Relaxed crystal structures

TaCo3 (Pm-3m), relaxed in OFR2:
{"group": "Pm-3m", "cell": {"a": 3.59}, "sites": [["Ta", "1a", 0, 0, 0], ["Co", "3c", 0, 0.5, 0.5]]}

CoGa (Pm-3m), relaxed in r2SCAN:
{"group": "Pm-3m", "cell": {"a": 2.856}, "sites": [["Co", "1a", 0, 0, 0], ["Ga", "1b", 0.5, 0.5, 0.5]]}
